Relaxed structures from a DFT study of N at the Σ11 (332)[1-10] symmetric tilt grain boundary in fcc Cu

They can include metastable forms and reference structures, such as a clean host or a free molecule. Learned potentials proposed many of the starting structures, and made any amorphous part.

A periodic cell (Cu248N), relaxed in r2SCAN with the first 40 atoms held:
249
Lattice="10.1135 0 0 5.0567 11.8591 0 0 0 24.1077" pbc="T T T"
Cu 1.264 0.145 0.593
Cu 3.793 0.145 0.593
Cu 6.321 0.145 0.593
Cu 8.849 0.145 0.593
Cu 2.528 2.314 0.646
Cu 5.057 2.314 0.646
Cu 7.585 2.314 0.646
Cu 10.113 2.314 0.646
Cu 3.793 4.415 1.07
Cu 6.321 4.415 1.07
Cu 8.849 4.415 1.07
Cu 11.377 4.415 1.07
Cu 5.057 6.715 1.414
Cu 7.585 6.715 1.414
Cu 10.113 6.715 1.414
Cu 12.641 6.715 1.414
Cu 6.321 8.959 1.498
Cu 8.849 8.959 1.498
Cu 11.377 8.959 1.498
Cu 13.906 8.959 1.498
Cu 3.793 3.03 22.609
Cu 6.321 3.03 22.609
Cu 8.849 3.03 22.609
Cu 11.377 3.03 22.609
Cu 2.528 0.786 22.694
Cu 5.057 0.786 22.694
Cu 7.585 0.786 22.694
Cu 10.113 0.786 22.694
Cu 6.321 10.344 23.037
Cu 8.849 10.344 23.037
Cu 11.377 10.344 23.037
Cu 13.906 10.344 23.037
Cu 3.793 6.074 23.515
Cu 6.321 6.074 23.515
Cu 8.849 6.074 23.515
Cu 11.377 6.074 23.515
Cu 5.057 8.244 23.462
Cu 7.585 8.244 23.462
Cu 10.113 8.244 23.462
Cu 12.641 8.244 23.462
Cu 5.057 10.946 2.36
Cu 7.585 10.945 2.359
Cu 10.114 10.947 2.362
Cu 12.642 10.947 2.361
Cu 1.263 1.302 2.699
Cu 3.792 1.305 2.697
Cu 6.321 1.306 2.697
Cu 8.85 1.303 2.698
Cu 2.526 3.448 2.984
Cu 5.056 3.448 2.984
Cu 7.584 3.448 2.984
Cu 10.112 3.447 2.984
Cu 3.792 5.648 3.294
Cu 6.32 5.649 3.294
Cu 8.848 5.647 3.29
Cu 11.376 5.647 3.292
Cu 5.056 7.881 3.576
Cu 7.584 7.883 3.572
Cu 10.114 7.883 3.573
Cu 12.642 7.881 3.574
Cu 6.32 9.935 4.178
Cu 8.848 9.936 4.178
Cu 11.378 9.936 4.179
Cu 13.906 9.935 4.179
Cu 2.529 0.224 4.613
Cu 5.057 0.226 4.615
Cu 7.585 0.224 4.614
Cu 10.114 0.22 4.618
Cu 1.264 2.404 4.917
Cu 3.792 2.407 4.918
Cu 6.32 2.406 4.919
Cu 8.849 2.403 4.918
Cu 2.527 4.588 5.206
Cu 5.057 4.589 5.208
Cu 7.586 4.589 5.205
Cu 10.113 4.589 5.209
Cu 3.794 6.782 5.513
Cu 6.322 6.783 5.513
Cu 8.849 6.782 5.504
Cu 11.378 6.783 5.506
Cu 5.057 8.898 6.015
Cu 7.584 8.898 6.013
Cu 10.114 8.899 6.013
Cu 12.643 8.897 6.016
Cu 6.324 11 6.539
Cu 8.85 11.003 6.535
Cu 11.378 11.002 6.537
Cu 13.902 10.999 6.54
Cu 2.529 1.334 6.84
Cu 5.057 1.338 6.844
Cu 7.584 1.334 6.841
Cu 10.113 1.334 6.839
Cu 3.793 3.521 7.132
Cu 6.321 3.521 7.132
Cu 8.849 3.518 7.129
Cu 11.379 3.517 7.129
Cu 2.528 5.699 7.426
Cu 5.058 5.704 7.436
Cu 7.586 5.698 7.427
Cu 10.112 5.702 7.434
Cu 3.798 7.863 7.85
Cu 6.317 7.864 7.85
Cu 8.845 7.855 7.841
Cu 11.381 7.854 7.84
Cu 5.056 9.913 8.476
Cu 7.592 9.898 8.493
Cu 10.112 9.908 8.474
Cu 12.633 9.896 8.495
Cu 1.263 0.277 8.756
Cu 3.79 0.279 8.759
Cu 6.319 0.28 8.76
Cu 8.845 0.277 8.757
Cu 2.529 2.477 9.062
Cu 5.056 2.481 9.071
Cu 7.583 2.476 9.062
Cu 10.113 2.475 9.059
Cu 11.379 4.619 9.349
Cu 3.792 4.624 9.354
Cu 6.316 4.623 9.355
Cu 8.843 4.617 9.352
Cu 10.114 6.822 9.632
Cu 7.556 6.834 9.652
Cu 12.668 6.836 9.653
Cu 5.055 6.853 9.682
Cu 3.796 8.836 10.56
Cu 6.312 8.838 10.559
Cu 8.824 8.843 10.557
Cu 11.399 8.844 10.557
Cu 5.053 11.087 10.646
Cu 7.584 11.071 10.65
Cu 10.111 11.102 10.644
Cu 12.638 11.074 10.65
Cu 1.27 1.519 10.975
Cu 3.789 1.53 10.989
Cu 6.33 1.53 10.99
Cu 8.85 1.519 10.975
Cu 2.521 3.638 11.399
Cu 5.057 3.62 11.405
Cu 7.592 3.637 11.398
Cu 10.113 3.615 11.396
Cu 3.798 5.795 11.458
Cu 6.315 5.795 11.459
Cu 8.832 5.788 11.461
Cu 11.395 5.787 11.459
N 10.108 7.54 11.552
Cu 5.054 9.558 12.704
Cu 7.561 9.572 12.72
Cu 10.11 9.589 12.736
Cu 12.66 9.574 12.719
Cu 6.313 11.74 12.653
Cu 8.844 11.732 12.654
Cu 11.376 11.732 12.655
Cu 13.907 11.741 12.654
Cu 3.793 7.449 13.131
Cu 6.311 7.449 13.13
Cu 8.825 7.456 13.156
Cu 11.393 7.454 13.155
Cu 1.266 2.888 13.535
Cu 3.794 2.889 13.535
Cu 6.319 2.888 13.535
Cu 8.846 2.886 13.535
Cu 2.53 5.137 13.467
Cu 5.055 5.14 13.466
Cu 7.579 5.137 13.467
Cu 10.111 5.092 13.488
Cu 2.525 0.922 14.43
Cu 5.054 0.918 14.431
Cu 7.584 0.921 14.431
Cu 10.112 0.921 14.434
Cu 6.316 10.562 14.758
Cu 8.844 10.56 14.759
Cu 11.376 10.559 14.76
Cu 13.905 10.562 14.759
Cu 5.054 8.416 15.046
Cu 7.581 8.409 15.046
Cu 12.639 8.409 15.047
Cu 10.11 8.416 15.064
Cu 3.791 6.207 15.351
Cu 6.318 6.207 15.351
Cu 8.846 6.205 15.355
Cu 11.376 6.205 15.354
Cu 2.529 3.971 15.628
Cu 5.057 3.973 15.625
Cu 7.585 3.97 15.627
Cu 10.114 3.969 15.647
Cu 1.264 1.924 16.254
Cu 3.793 1.923 16.251
Cu 6.319 1.923 16.251
Cu 8.848 1.924 16.255
Cu 5.056 11.632 16.678
Cu 7.585 11.633 16.674
Cu 10.113 11.631 16.678
Cu 12.64 11.631 16.675
Cu 6.322 9.452 16.977
Cu 8.848 9.453 16.983
Cu 11.379 9.452 16.984
Cu 13.905 9.451 16.978
Cu 5.055 7.268 17.262
Cu 7.583 7.267 17.27
Cu 10.113 7.264 17.273
Cu 12.642 7.266 17.272
Cu 3.792 5.073 17.571
Cu 6.322 5.074 17.571
Cu 8.848 5.072 17.578
Cu 11.38 5.073 17.578
Cu 2.528 2.965 18.088
Cu 5.056 2.967 18.085
Cu 7.584 2.964 18.087
Cu 10.112 2.966 18.09
Cu 1.263 0.853 18.595
Cu 3.791 0.854 18.595
Cu 6.318 0.855 18.596
Cu 8.846 0.853 18.595
Cu 5.055 10.518 18.9
Cu 7.584 10.52 18.901
Cu 10.113 10.52 18.904
Cu 12.641 10.52 18.902
Cu 3.791 8.336 19.191
Cu 6.317 8.336 19.19
Cu 8.847 8.336 19.192
Cu 11.375 8.335 19.193
Cu 5.055 6.155 19.491
Cu 7.584 6.155 19.496
Cu 10.112 6.154 19.497
Cu 12.64 6.155 19.497
Cu 3.791 4.006 19.925
Cu 6.32 4.006 19.924
Cu 8.848 4.004 19.928
Cu 11.377 4.004 19.928
Cu 2.526 1.952 20.534
Cu 5.054 1.954 20.533
Cu 7.583 1.953 20.533
Cu 10.112 1.951 20.532
Cu 6.32 11.579 20.814
Cu 8.849 11.579 20.815
Cu 11.378 11.579 20.814
Cu 13.907 11.578 20.814
Cu 5.056 9.377 21.125
Cu 7.584 9.378 21.123
Cu 10.113 9.377 21.125
Cu 12.642 9.378 21.124
Cu 3.793 7.234 21.411
Cu 6.321 7.234 21.411
Cu 8.85 7.235 21.412
Cu 11.378 7.235 21.412
Cu 2.529 5.016 21.748
Cu 5.057 5.016 21.746
Cu 7.585 5.016 21.747
Cu 10.114 5.016 21.747

A periodic cell (Cu248N), relaxed in r2SCAN with the first 40 atoms held:
249
Lattice="10.1135 0 0 5.0567 11.8591 0 0 0 24.1077" pbc="T T T"
Cu 1.264 0.145 0.593
Cu 3.793 0.145 0.593
Cu 6.321 0.145 0.593
Cu 8.849 0.145 0.593
Cu 2.528 2.314 0.646
Cu 5.057 2.314 0.646
Cu 7.585 2.314 0.646
Cu 10.113 2.314 0.646
Cu 3.793 4.415 1.07
Cu 6.321 4.415 1.07
Cu 8.849 4.415 1.07
Cu 11.377 4.415 1.07
Cu 5.057 6.715 1.414
Cu 7.585 6.715 1.414
Cu 10.113 6.715 1.414
Cu 12.641 6.715 1.414
Cu 6.321 8.959 1.498
Cu 8.849 8.959 1.498
Cu 11.377 8.959 1.498
Cu 13.906 8.959 1.498
Cu 3.793 3.03 22.609
Cu 6.321 3.03 22.609
Cu 8.849 3.03 22.609
Cu 11.377 3.03 22.609
Cu 2.528 0.786 22.694
Cu 5.057 0.786 22.694
Cu 7.585 0.786 22.694
Cu 10.113 0.786 22.694
Cu 6.321 10.344 23.037
Cu 8.849 10.344 23.037
Cu 11.377 10.344 23.037
Cu 13.906 10.344 23.037
Cu 3.793 6.074 23.515
Cu 6.321 6.074 23.515
Cu 8.849 6.074 23.515
Cu 11.377 6.074 23.515
Cu 5.057 8.244 23.462
Cu 7.585 8.244 23.462
Cu 10.113 8.244 23.462
Cu 12.641 8.244 23.462
Cu 5.058 10.946 2.356
Cu 7.584 10.946 2.354
Cu 10.113 10.946 2.354
Cu 12.642 10.945 2.355
Cu 1.264 1.299 2.695
Cu 3.793 1.298 2.697
Cu 6.321 1.299 2.698
Cu 8.848 1.298 2.698
Cu 2.529 3.435 2.98
Cu 5.057 3.438 2.98
Cu 7.585 3.439 2.98
Cu 10.112 3.436 2.981
Cu 3.794 5.635 3.285
Cu 6.321 5.641 3.293
Cu 8.849 5.635 3.286
Cu 11.378 5.635 3.283
Cu 5.058 7.875 3.572
Cu 7.584 7.875 3.572
Cu 10.11 7.872 3.569
Cu 12.644 7.872 3.569
Cu 6.321 9.935 4.174
Cu 8.846 9.928 4.162
Cu 11.376 9.925 4.162
Cu 13.908 9.928 4.165
Cu 2.525 0.217 4.611
Cu 5.053 0.214 4.61
Cu 7.586 0.214 4.612
Cu 10.115 0.216 4.613
Cu 1.263 2.391 4.917
Cu 3.796 2.389 4.92
Cu 6.32 2.39 4.919
Cu 8.844 2.39 4.921
Cu 2.528 4.569 5.196
Cu 5.058 4.569 5.202
Cu 7.583 4.568 5.202
Cu 10.113 4.569 5.196
Cu 3.796 6.76 5.493
Cu 6.32 6.768 5.509
Cu 8.844 6.76 5.494
Cu 11.377 6.762 5.486
Cu 5.062 8.89 6.002
Cu 7.579 8.89 6.002
Cu 10.104 8.883 5.991
Cu 12.648 8.884 5.99
Cu 6.321 10.993 6.545
Cu 8.834 10.993 6.524
Cu 11.377 10.992 6.504
Cu 13.921 10.991 6.523
Cu 2.525 1.325 6.843
Cu 10.114 1.325 6.845
Cu 5.058 1.313 6.854
Cu 7.582 1.313 6.854
Cu 3.794 3.501 7.129
Cu 6.321 3.498 7.13
Cu 8.849 3.501 7.13
Cu 11.378 3.504 7.129
Cu 2.53 5.671 7.411
Cu 5.06 5.67 7.421
Cu 7.58 5.669 7.422
Cu 10.11 5.671 7.412
Cu 3.809 7.814 7.804
Cu 6.319 7.832 7.825
Cu 8.829 7.811 7.804
Cu 11.377 7.8 7.781
Cu 10.033 9.848 8.406
Cu 12.715 9.853 8.402
Cu 5.068 9.87 8.502
Cu 7.569 9.87 8.502
Cu 1.262 0.269 8.771
Cu 3.761 0.275 8.763
Cu 6.318 0.266 8.782
Cu 8.877 0.275 8.761
Cu 2.528 2.482 9.066
Cu 5.061 2.464 9.071
Cu 7.583 2.464 9.072
Cu 10.116 2.482 9.068
Cu 8.841 4.615 9.349
Cu 3.799 4.616 9.35
Cu 6.32 4.62 9.351
Cu 11.377 4.627 9.354
Cu 5.061 6.846 9.649
Cu 7.579 6.845 9.649
Cu 10.1 6.827 9.62
Cu 12.651 6.829 9.621
N 11.377 10.201 9.721
Cu 6.318 8.806 10.604
Cu 3.824 8.733 10.695
Cu 8.812 8.735 10.693
Cu 5.077 11.066 10.671
Cu 7.562 11.065 10.671
Cu 10.019 11.093 10.723
Cu 12.735 11.099 10.719
Cu 11.374 8.592 10.864
Cu 1.271 1.544 10.991
Cu 3.787 1.539 10.998
Cu 8.867 1.539 10.997
Cu 6.327 1.556 11.023
Cu 2.524 3.665 11.395
Cu 5.051 3.651 11.396
Cu 7.594 3.65 11.396
Cu 10.12 3.665 11.395
Cu 3.793 5.841 11.441
Cu 6.321 5.819 11.446
Cu 8.848 5.838 11.441
Cu 11.377 5.883 11.441
Cu 5.06 9.586 12.744
Cu 7.572 9.585 12.743
Cu 6.316 11.771 12.678
Cu 8.82 11.767 12.685
Cu 11.373 11.754 12.684
Cu 13.924 11.769 12.687
Cu 10.09 9.592 12.811
Cu 12.656 9.592 12.81
Cu 3.785 7.472 13.136
Cu 6.316 7.466 13.129
Cu 8.847 7.47 13.136
Cu 11.373 7.468 13.175
Cu 1.264 2.91 13.518
Cu 3.789 2.916 13.528
Cu 6.32 2.916 13.525
Cu 8.851 2.914 13.526
Cu 2.523 5.164 13.451
Cu 5.051 5.168 13.452
Cu 7.586 5.167 13.452
Cu 10.115 5.163 13.451
Cu 5.052 0.951 14.444
Cu 7.584 0.951 14.446
Cu 2.521 0.958 14.457
Cu 10.115 0.957 14.458
Cu 6.318 10.587 14.774
Cu 8.837 10.592 14.792
Cu 11.374 10.589 14.799
Cu 13.91 10.592 14.793
Cu 5.054 8.43 15.053
Cu 7.581 8.431 15.052
Cu 10.107 8.43 15.079
Cu 12.642 8.429 15.08
Cu 3.787 6.221 15.345
Cu 6.319 6.221 15.345
Cu 8.85 6.22 15.345
Cu 11.375 6.214 15.359
Cu 2.527 3.983 15.616
Cu 5.056 3.987 15.614
Cu 7.584 3.986 15.614
Cu 10.113 3.982 15.616
Cu 1.263 1.949 16.278
Cu 3.794 1.947 16.267
Cu 6.319 1.946 16.264
Cu 8.845 1.946 16.269
Cu 5.059 11.654 16.696
Cu 7.58 11.654 16.696
Cu 10.111 11.655 16.698
Cu 12.642 11.655 16.698
Cu 6.32 9.466 16.985
Cu 8.847 9.467 16.994
Cu 11.377 9.467 17.002
Cu 13.907 9.466 16.995
Cu 5.055 7.276 17.266
Cu 7.584 7.276 17.265
Cu 10.112 7.273 17.276
Cu 12.641 7.273 17.277
Cu 3.792 5.081 17.564
Cu 6.321 5.082 17.565
Cu 8.849 5.081 17.565
Cu 11.378 5.077 17.572
Cu 2.53 2.98 18.099
Cu 5.056 2.981 18.096
Cu 7.582 2.981 18.096
Cu 10.109 2.98 18.099
Cu 1.261 0.869 18.612
Cu 3.789 0.868 18.609
Cu 6.319 0.868 18.608
Cu 8.848 0.868 18.608
Cu 5.056 10.528 18.91
Cu 7.584 10.528 18.91
Cu 10.112 10.529 18.913
Cu 12.641 10.529 18.913
Cu 3.791 8.341 19.195
Cu 6.318 8.342 19.191
Cu 8.847 8.341 19.195
Cu 11.375 8.34 19.198
Cu 5.056 6.16 19.491
Cu 7.583 6.16 19.491
Cu 10.112 6.158 19.496
Cu 12.641 6.158 19.496
Cu 3.792 4.015 19.93
Cu 6.319 4.015 19.93
Cu 8.846 4.015 19.931
Cu 11.376 4.012 19.931
Cu 2.527 1.963 20.542
Cu 5.055 1.962 20.54
Cu 7.584 1.962 20.54
Cu 10.111 1.962 20.542
Cu 6.321 11.583 20.819
Cu 8.849 11.583 20.82
Cu 11.378 11.583 20.819
Cu 13.907 11.584 20.819
Cu 5.057 9.379 21.126
Cu 7.585 9.379 21.126
Cu 10.113 9.379 21.127
Cu 12.642 9.379 21.127
Cu 3.794 7.235 21.412
Cu 6.322 7.236 21.41
Cu 8.85 7.235 21.412
Cu 11.378 7.235 21.413
Cu 2.528 5.018 21.75
Cu 5.057 5.019 21.749
Cu 7.584 5.019 21.75
Cu 10.113 5.017 21.75

A periodic cell (Cu248N), relaxed in r2SCAN with the first 40 atoms held:
249
Lattice="10.1135 0 0 5.0567 11.8591 0 0 0 24.1077" pbc="T T T"
Cu 1.264 0.145 0.593
Cu 3.793 0.145 0.593
Cu 6.321 0.145 0.593
Cu 8.849 0.145 0.593
Cu 2.528 2.314 0.646
Cu 5.057 2.314 0.646
Cu 7.585 2.314 0.646
Cu 10.113 2.314 0.646
Cu 3.793 4.415 1.07
Cu 6.321 4.415 1.07
Cu 8.849 4.415 1.07
Cu 11.377 4.415 1.07
Cu 5.057 6.715 1.414
Cu 7.585 6.715 1.414
Cu 10.113 6.715 1.414
Cu 12.641 6.715 1.414
Cu 6.321 8.959 1.498
Cu 8.849 8.959 1.498
Cu 11.377 8.959 1.498
Cu 13.906 8.959 1.498
Cu 3.793 3.03 22.609
Cu 6.321 3.03 22.609
Cu 8.849 3.03 22.609
Cu 11.377 3.03 22.609
Cu 2.528 0.786 22.694
Cu 5.057 0.786 22.694
Cu 7.585 0.786 22.694
Cu 10.113 0.786 22.694
Cu 6.321 10.344 23.037
Cu 8.849 10.344 23.037
Cu 11.377 10.344 23.037
Cu 13.906 10.344 23.037
Cu 3.793 6.074 23.515
Cu 6.321 6.074 23.515
Cu 8.849 6.074 23.515
Cu 11.377 6.074 23.515
Cu 5.057 8.244 23.462
Cu 7.585 8.244 23.462
Cu 10.113 8.244 23.462
Cu 12.641 8.244 23.462
Cu 5.057 10.947 2.36
Cu 7.585 10.946 2.359
Cu 10.114 10.947 2.359
Cu 12.642 10.948 2.36
Cu 1.265 1.317 2.687
Cu 3.793 1.317 2.688
Cu 6.322 1.317 2.688
Cu 8.85 1.317 2.688
Cu 2.529 3.459 2.983
Cu 5.056 3.46 2.986
Cu 7.585 3.46 2.986
Cu 10.112 3.46 2.984
Cu 3.792 5.655 3.3
Cu 6.32 5.655 3.302
Cu 8.848 5.655 3.298
Cu 11.377 5.655 3.3
Cu 5.058 7.88 3.583
Cu 7.584 7.881 3.581
Cu 10.113 7.88 3.583
Cu 12.643 7.88 3.584
Cu 6.32 9.933 4.184
Cu 8.848 9.934 4.18
Cu 11.378 9.934 4.179
Cu 13.906 9.934 4.181
Cu 2.527 0.239 4.59
Cu 5.056 0.24 4.592
Cu 7.586 0.241 4.593
Cu 10.116 0.24 4.592
Cu 1.264 2.424 4.907
Cu 3.793 2.421 4.911
Cu 6.32 2.421 4.913
Cu 8.849 2.421 4.912
Cu 2.53 4.603 5.216
Cu 5.055 4.601 5.219
Cu 7.586 4.601 5.218
Cu 10.111 4.604 5.216
Cu 3.796 6.787 5.531
Cu 6.323 6.787 5.535
Cu 8.848 6.787 5.529
Cu 11.378 6.787 5.531
Cu 5.056 8.892 6.035
Cu 7.586 8.893 6.033
Cu 10.111 8.898 6.026
Cu 12.645 8.897 6.029
Cu 6.321 11.018 6.501
Cu 8.845 11.024 6.495
Cu 11.378 11.024 6.492
Cu 13.912 11.024 6.496
Cu 2.526 1.354 6.817
Cu 5.057 1.351 6.825
Cu 7.586 1.351 6.825
Cu 10.117 1.353 6.817
Cu 3.792 3.531 7.134
Cu 6.321 3.531 7.137
Cu 8.85 3.531 7.135
Cu 11.378 3.533 7.124
Cu 2.53 5.718 7.465
Cu 5.058 5.708 7.459
Cu 7.585 5.707 7.459
Cu 10.111 5.717 7.466
Cu 3.788 7.855 7.897
Cu 6.322 7.854 7.891
Cu 8.854 7.856 7.895
Cu 11.378 7.867 7.872
Cu 5.061 9.927 8.436
Cu 7.58 9.927 8.435
Cu 10.102 9.959 8.412
Cu 12.652 9.959 8.413
Cu 1.263 0.279 8.722
Cu 3.779 0.292 8.719
Cu 6.32 0.295 8.728
Cu 8.861 0.294 8.719
Cu 2.529 2.47 9.054
Cu 5.055 2.479 9.062
Cu 7.585 2.478 9.063
Cu 10.111 2.47 9.055
Cu 11.376 4.583 9.341
Cu 3.786 4.613 9.367
Cu 6.318 4.612 9.37
Cu 8.851 4.611 9.369
Cu 5.055 6.83 9.724
Cu 7.585 6.83 9.724
Cu 10.092 6.837 9.751
Cu 12.66 6.841 9.754
Cu 11.376 9.063 10.41
Cu 6.319 8.843 10.521
Cu 3.825 8.902 10.479
Cu 8.814 8.9 10.481
Cu 5.061 11.082 10.621
Cu 7.578 11.082 10.62
Cu 10.096 11.134 10.613
Cu 12.657 11.135 10.614
Cu 1.267 1.462 10.947
Cu 3.803 1.48 10.96
Cu 6.322 1.503 10.975
Cu 8.842 1.479 10.961
N 11.373 7.36 11.157
Cu 2.548 3.511 11.432
Cu 10.094 3.511 11.431
Cu 5.064 3.568 11.43
Cu 7.578 3.568 11.427
Cu 11.377 5.526 11.523
Cu 3.828 5.697 11.5
Cu 6.321 5.747 11.484
Cu 8.813 5.698 11.501
Cu 6.32 11.696 12.643
Cu 8.84 11.697 12.642
Cu 11.376 11.695 12.635
Cu 13.912 11.697 12.643
Cu 5.055 9.521 12.678
Cu 7.584 9.52 12.678
Cu 10.095 9.542 12.699
Cu 12.656 9.544 12.699
Cu 6.318 7.425 13.129
Cu 11.373 7.392 13.104
Cu 3.828 7.404 13.151
Cu 8.807 7.405 13.15
Cu 2.557 5.09 13.522
Cu 5.067 5.111 13.501
Cu 7.571 5.11 13.5
Cu 10.081 5.09 13.521
Cu 1.265 2.887 13.589
Cu 3.802 2.868 13.587
Cu 6.322 2.871 13.585
Cu 8.841 2.867 13.586
Cu 2.525 0.887 14.42
Cu 5.056 0.877 14.42
Cu 7.583 0.877 14.421
Cu 10.114 0.887 14.421
Cu 6.318 10.531 14.744
Cu 8.847 10.527 14.745
Cu 11.375 10.528 14.744
Cu 13.903 10.528 14.746
Cu 5.058 8.396 15.049
Cu 7.578 8.396 15.049
Cu 10.115 8.381 15.023
Cu 12.635 8.38 15.022
Cu 3.792 6.192 15.376
Cu 6.319 6.197 15.373
Cu 8.845 6.193 15.374
Cu 11.375 6.194 15.356
Cu 2.529 3.959 15.676
Cu 5.059 3.963 15.662
Cu 7.585 3.962 15.661
Cu 10.116 3.958 15.675
Cu 1.264 1.9 16.246
Cu 3.795 1.902 16.242
Cu 6.321 1.902 16.241
Cu 8.848 1.902 16.243
Cu 5.055 11.61 16.666
Cu 7.586 11.61 16.666
Cu 10.113 11.61 16.667
Cu 12.641 11.609 16.668
Cu 6.321 9.439 16.978
Cu 8.853 9.433 16.97
Cu 11.378 9.434 16.968
Cu 13.902 9.432 16.971
Cu 5.054 7.259 17.277
Cu 7.586 7.259 17.276
Cu 10.114 7.259 17.272
Cu 12.64 7.258 17.273
Cu 3.794 5.067 17.597
Cu 6.322 5.066 17.594
Cu 8.85 5.067 17.595
Cu 11.379 5.069 17.593
Cu 2.529 2.949 18.09
Cu 10.113 2.949 18.09
Cu 5.057 2.95 18.087
Cu 7.585 2.95 18.086
Cu 1.262 0.838 18.587
Cu 3.791 0.839 18.586
Cu 6.319 0.839 18.586
Cu 8.847 0.839 18.587
Cu 5.054 10.508 18.897
Cu 7.585 10.508 18.896
Cu 10.113 10.508 18.896
Cu 12.64 10.508 18.896
Cu 3.789 8.33 19.193
Cu 6.319 8.329 19.193
Cu 8.848 8.33 19.193
Cu 11.376 8.33 19.191
Cu 5.055 6.151 19.506
Cu 7.583 6.151 19.505
Cu 10.112 6.151 19.503
Cu 12.64 6.151 19.504
Cu 3.792 3.996 19.931
Cu 6.32 3.995 19.931
Cu 8.848 3.996 19.93
Cu 11.377 3.996 19.931
Cu 2.527 1.942 20.529
Cu 5.054 1.942 20.527
Cu 7.583 1.942 20.527
Cu 10.112 1.942 20.528
Cu 6.32 11.572 20.811
Cu 8.849 11.574 20.812
Cu 11.377 11.573 20.811
Cu 13.906 11.574 20.812
Cu 5.056 9.375 21.124
Cu 7.584 9.376 21.124
Cu 10.113 9.376 21.124
Cu 12.641 9.376 21.125
Cu 3.792 7.234 21.414
Cu 6.321 7.235 21.416
Cu 8.85 7.234 21.414
Cu 11.378 7.235 21.414
Cu 2.528 5.015 21.749
Cu 5.057 5.014 21.749
Cu 7.585 5.014 21.749
Cu 10.114 5.014 21.748
